Relaxed structures: F-43m CdSe(100) on P-42m AgIn5Se8(001)

4 cells of CdSe(100) on 2 of AgIn5Se8(001), with [010] along [010]; the film is strained by −4.9% and −4.9% in the plane and +6.8% along its normal. The learned potential PET-MAD placed the film on the substrate, for up to three pairs of terminations. DFT then relaxed up to 6 Å on each side of the interface, with the rest of the substrate held and the rest of the film rigid, and the same atoms of each slab alone.

The interface (4 Ag, 32 Cd, 20 In and 64 Se atoms), relaxed in r2SCAN+rVV10:
120
Lattice="0 5.8092 0 -11.6184 0 0 0 0 60.48" pbc="T T F"
Ag -0.003 0.003 6.755
Se -7.252 1.457 6.893
Se -4.375 4.37 6.888
Se -1.731 1.735 6.952
Se -9.887 4.085 6.951
In -5.807 2.91 8.394
In -3.013 5.795 8.447
In -8.605 0.021 8.45
In -11.617 2.909 8.497
Se -10.284 1.287 10.126
Se -4.516 1.35 10.147
Se -7.105 4.465 10.149
Se -1.339 4.527 10.126
In -8.714 2.905 11.459
In -2.905 2.905 11.459
Se -7.115 1.306 12.766
Se -1.306 1.306 12.766
Se -10.313 4.504 12.766
Se -4.504 4.504 12.766
In -8.714 0 14.447
In -2.905 0 14.447
In -5.809 2.905 14.447
In 0 2.905 14.447
Se -10.017 1.601 15.962
Se -4.208 1.601 15.962
Se -7.41 4.208 15.962
Se -1.601 4.208 15.962
Ag -5.809 0 17.326
Ag 0 0 17.326
Se -7.41 1.601 18.689
Se -1.601 1.601 18.689
Se -10.017 4.208 18.689
Se -4.208 4.208 18.689
In -8.714 0 20.204
In -2.905 0 20.204
In -5.809 2.905 20.204
In 0 2.905 20.204
Se -10.313 1.306 21.885
Se -4.504 1.306 21.885
Se -7.115 4.504 21.885
Se -1.306 4.504 21.885
In -8.714 2.905 23.192
In -2.905 2.905 23.192
Se -7.143 1.289 24.523
Se -1.307 1.352 24.536
Se -10.309 4.458 24.538
Se -4.475 4.521 24.522
In -5.81 2.906 26.148
In -8.767 0.035 26.212
In -2.849 5.776 26.21
In 0 2.906 26.272
Se -4.243 1.568 27.665
Se -7.372 4.246 27.669
Se -10.331 1.289 27.783
Se -1.288 4.523 27.784
Ag -5.803 0.001 29.071
Cd -8.938 2.812 29.658
Cd -2.682 3 29.657
Se -1.163 1.215 30.562
Se -10.459 4.593 30.564
Se -7.215 1.342 30.772
Se -4.407 4.463 30.777
Cd -0.002 2.904 32.249
Cd -2.774 0.108 32.303
Cd -8.848 5.701 32.303
Cd -5.813 2.901 32.36
Se -4.333 1.439 33.939
Se -10.179 1.471 33.931
Se -1.442 4.338 33.932
Se -7.288 4.37 33.939
Cd -8.715 2.904 35.564
Cd -2.905 2.904 35.564
Cd -5.81 5.809 35.564
Cd -0.001 5.809 35.564
Se -7.262 1.452 37.195
Se -1.453 1.452 37.195
Se -10.167 4.356 37.195
Se -4.358 4.356 37.195
Cd -5.81 2.904 38.826
Cd -0.001 2.904 38.826
Cd -8.715 5.809 38.826
Cd -2.905 5.809 38.826
Se -10.167 1.452 40.457
Se -4.358 1.452 40.457
Se -7.262 4.356 40.457
Se -1.453 4.356 40.457
Cd -8.715 2.904 42.088
Cd -2.905 2.904 42.088
Cd -5.81 5.809 42.088
Cd -0.001 5.809 42.088
Se -7.262 1.452 43.72
Se -1.453 1.452 43.72
Se -10.167 4.356 43.72
Se -4.358 4.356 43.72
Cd -5.81 2.904 45.351
Cd -0.001 2.904 45.351
Cd -8.715 5.809 45.351
Cd -2.905 5.809 45.351
Se -10.167 1.452 46.982
Se -4.358 1.452 46.982
Se -7.262 4.356 46.982
Se -1.453 4.356 46.982
Cd -8.715 2.904 48.613
Cd -2.905 2.904 48.613
Cd -5.81 5.809 48.613
Cd -0.001 5.809 48.613
Se -7.251 1.444 50.235
Se -1.441 1.444 50.235
Se -10.174 4.37 50.234
Se -4.365 4.37 50.234
Cd -8.712 0.001 51.884
Cd -2.902 0.001 51.884
Cd -5.809 2.908 51.882
Cd 0 2.908 51.882
Se -9.902 1.718 53.542
Se -4.093 1.718 53.542
Se -7.528 4.091 53.545
Se -1.719 4.091 53.545
Cd -11.616 5.806 53.728
Cd -5.807 5.806 53.728

The strained slab of F-43m CdSe(100) alone (32 Cd and 32 Se atoms), relaxed in r2SCAN+rVV10:
64
Lattice="0 5.8092 0 -11.6184 0 0 0 0 38.4" pbc="T T F"
Cd -8.72 2.905 7.56
Cd -2.91 2.905 7.56
Se -7 1.188 7.742
Se -1.19 1.188 7.742
Se -10.433 4.626 7.749
Se -4.624 4.626 7.749
Cd -8.712 0.002 9.408
Cd -2.903 0.002 9.408
Cd -5.811 2.903 9.406
Cd -0.002 2.903 9.406
Se -10.158 1.462 11.054
Se -4.349 1.463 11.054
Se -7.271 4.348 11.054
Se -1.462 4.348 11.054
Cd -8.713 2.903 12.676
Cd -2.904 2.903 12.676
Cd -5.808 5.808 12.676
Cd 0.001 5.808 12.676
Se -7.261 1.451 14.307
Se -1.452 1.451 14.307
Se -10.165 4.356 14.307
Se -4.356 4.356 14.307
Cd -5.808 2.903 15.938
Cd 0.001 2.903 15.938
Cd -8.713 5.808 15.938
Cd -2.904 5.808 15.938
Se -10.165 1.451 17.569
Se -4.356 1.451 17.569
Se -7.261 4.356 17.569
Se -1.452 4.356 17.569
Cd -8.713 2.903 19.2
Cd -2.904 2.903 19.2
Cd -5.808 5.808 19.2
Cd 0.001 5.808 19.2
Se -7.261 1.451 20.832
Se -1.452 1.451 20.832
Se -10.165 4.356 20.832
Se -4.356 4.356 20.832
Cd -5.808 2.903 22.463
Cd 0.001 2.903 22.463
Cd -8.713 5.808 22.463
Cd -2.904 5.808 22.463
Se -10.165 1.451 24.094
Se -4.356 1.451 24.094
Se -7.261 4.356 24.094
Se -1.452 4.356 24.094
Cd -8.713 2.903 25.725
Cd -2.904 2.903 25.725
Cd -5.808 5.808 25.725
Cd 0.001 5.808 25.725
Se -7.249 1.444 27.347
Se -1.44 1.444 27.347
Se -10.173 4.369 27.346
Se -4.363 4.369 27.346
Cd -8.71 0 28.996
Cd -2.901 0 28.996
Cd -11.617 2.908 28.994
Cd -5.808 2.908 28.994
Se -9.901 1.717 30.654
Se -4.092 1.717 30.654
Se -7.527 4.09 30.657
Se -1.717 4.09 30.657
Cd -11.614 5.805 30.84
Cd -5.805 5.805 30.84

The interface (4 Ag, 32 Cd, 20 In and 64 Se atoms), relaxed in r2SCAN+rVV10:
120
Lattice="0 5.8092 0 -11.6184 0 0 0 0 64" pbc="T T F"
Ag -0.003 0.003 7.099
Se -7.252 1.457 7.236
Se -4.375 4.37 7.231
Se -1.731 1.735 7.296
Se -9.887 4.085 7.295
In -5.807 2.91 8.738
In -8.605 0.021 8.794
In -11.617 2.909 8.84
In -3.013 5.795 8.791
Se -10.284 1.287 10.469
Se -4.516 1.35 10.491
Se -7.105 4.465 10.493
Se -1.339 4.527 10.469
In -8.714 2.905 11.802
In -2.905 2.905 11.802
Se -7.115 1.306 13.109
Se -1.306 1.306 13.109
Se -10.313 4.504 13.109
Se -4.504 4.504 13.109
In -8.714 0 14.791
In -2.905 0 14.791
In -5.809 2.905 14.791
In 0 2.905 14.791
Se -10.017 1.601 16.306
Se -4.208 1.601 16.306
Se -7.41 4.208 16.306
Se -1.601 4.208 16.306
Ag -5.809 0 17.669
Ag 0 0 17.669
Se -7.41 1.601 19.032
Se -1.601 1.601 19.032
Se -10.017 4.208 19.032
Se -4.208 4.208 19.032
In -8.714 0 20.547
In -2.905 0 20.547
In -5.809 2.905 20.547
In 0 2.905 20.547
Se -10.313 1.306 22.229
Se -4.504 1.306 22.229
Se -7.115 4.504 22.229
Se -1.306 4.504 22.229
In -8.714 2.905 23.536
In -2.905 2.905 23.536
Se -7.13 1.283 24.841
Se -1.282 1.345 24.839
Se -10.334 4.451 24.854
Se -4.476 4.539 24.859
In -8.805 0.03 26.508
In -5.805 2.91 26.467
In -2.797 5.786 26.529
In -0.002 2.886 26.621
Se -4.084 1.717 27.983
Se -7.538 4.095 27.985
Se -10.146 1.438 28.112
Se -1.428 4.373 28.108
Ag -5.965 0.139 28.503
Se -1.338 1.577 30.339
Se -6.639 1.878 30.578
Cd -0.432 0.171 32.176
Cd -8.469 2.387 32.223
Cd -2.711 2.494 32.202
Cd -6.087 0.168 32.344
Se -10.206 1.315 33.79
Se -1.466 4.249 33.816
Se -7.325 4.262 33.823
Se -4.319 1.374 33.921
Cd -11.537 2.89 35.453
Cd -5.76 2.925 35.467
Cd -2.808 5.747 35.493
Cd -8.67 5.798 35.479
Se -7.202 1.43 37.103
Se -1.393 1.43 37.103
Se -10.106 4.335 37.103
Se -4.297 4.335 37.103
Cd -8.654 2.882 38.734
Cd -2.845 2.882 38.734
Cd -11.559 5.787 38.734
Cd -5.749 5.787 38.734
Se -10.106 1.43 40.365
Se -4.297 1.43 40.365
Se -7.202 4.335 40.365
Se -1.393 4.335 40.365
Cd -11.559 2.882 41.996
Cd -5.749 2.882 41.996
Cd -8.654 5.787 41.996
Cd -2.845 5.787 41.996
Se -7.202 1.43 43.628
Se -1.393 1.43 43.628
Se -10.106 4.335 43.628
Se -4.297 4.335 43.628
Cd -8.654 2.882 45.259
Cd -2.845 2.882 45.259
Cd -11.559 5.787 45.259
Cd -5.749 5.787 45.259
Se -10.106 1.43 46.89
Se -4.297 1.43 46.89
Se -7.202 4.335 46.89
Se -1.393 4.335 46.89
Cd -11.559 2.882 48.521
Cd -5.749 2.882 48.521
Cd -8.654 5.787 48.521
Cd -2.845 5.787 48.521
Se -7.202 1.43 50.152
Se -1.393 1.43 50.152
Se -10.106 4.335 50.152
Se -4.297 4.335 50.152
Cd -8.639 2.87 51.782
Cd -2.83 2.87 51.782
Cd -11.566 5.802 51.782
Cd -5.757 5.802 51.782
Se -10.104 1.434 53.422
Se -4.295 1.434 53.422
Se -7.201 4.337 53.418
Se -1.392 4.337 53.418
Cd -11.242 3.2 55.008
Cd -5.433 3.2 55.008
Cd -8.963 5.473 55.007
Cd -3.154 5.473 55.007
Se -10.114 4.348 56.91
Se -4.305 4.348 56.91

The strained slab of F-43m CdSe(100) alone (32 Cd and 32 Se atoms), relaxed in r2SCAN+rVV10:
64
Lattice="0 5.8092 0 -11.6184 0 0 0 0 40.32" pbc="T T F"
Se -1.567 1.293 6.888
Se -7.187 1.402 6.877
Cd -6.008 0.312 8.781
Cd -0.251 0.337 8.776
Cd -8.294 2.575 8.776
Cd -2.528 2.604 8.779
Se -10.094 1.445 10.351
Se -4.283 1.45 10.39
Se -1.373 4.343 10.362
Se -7.187 4.352 10.36
Cd -11.55 2.887 12.003
Cd -5.753 2.899 12.008
Cd -8.672 5.771 11.999
Cd -2.855 5.762 12.005
Se -7.207 1.428 13.635
Se -1.398 1.428 13.635
Se -10.111 4.333 13.635
Se -4.302 4.333 13.635
Cd -8.659 2.88 15.266
Cd -2.85 2.88 15.266
Cd -11.564 5.785 15.266
Cd -5.754 5.785 15.266
Se -10.111 1.428 16.897
Se -4.302 1.428 16.897
Se -7.207 4.333 16.897
Se -1.398 4.333 16.897
Cd -11.564 2.88 18.529
Cd -5.754 2.88 18.529
Cd -8.659 5.785 18.529
Cd -2.85 5.785 18.529
Se -7.207 1.428 20.16
Se -1.398 1.428 20.16
Se -10.111 4.333 20.16
Se -4.302 4.333 20.16
Cd -8.659 2.88 21.791
Cd -2.85 2.88 21.791
Cd -11.564 5.785 21.791
Cd -5.754 5.785 21.791
Se -10.111 1.428 23.422
Se -4.302 1.428 23.422
Se -7.207 4.333 23.422
Se -1.398 4.333 23.422
Cd -11.564 2.88 25.053
Cd -5.754 2.88 25.053
Cd -8.659 5.785 25.053
Cd -2.85 5.785 25.053
Se -7.207 1.428 26.684
Se -1.398 1.428 26.684
Se -10.111 4.333 26.684
Se -4.302 4.333 26.684
Cd -8.644 2.868 28.315
Cd -2.835 2.868 28.315
Cd -11.571 5.8 28.315
Cd -5.762 5.8 28.315
Se -10.109 1.432 29.954
Se -4.3 1.432 29.954
Se -7.206 4.335 29.95
Se -1.397 4.335 29.95
Cd -11.247 3.198 31.54
Cd -5.438 3.198 31.54
Cd -8.968 5.471 31.539
Cd -3.159 5.471 31.539
Se -10.12 4.346 33.443
Se -4.31 4.346 33.443
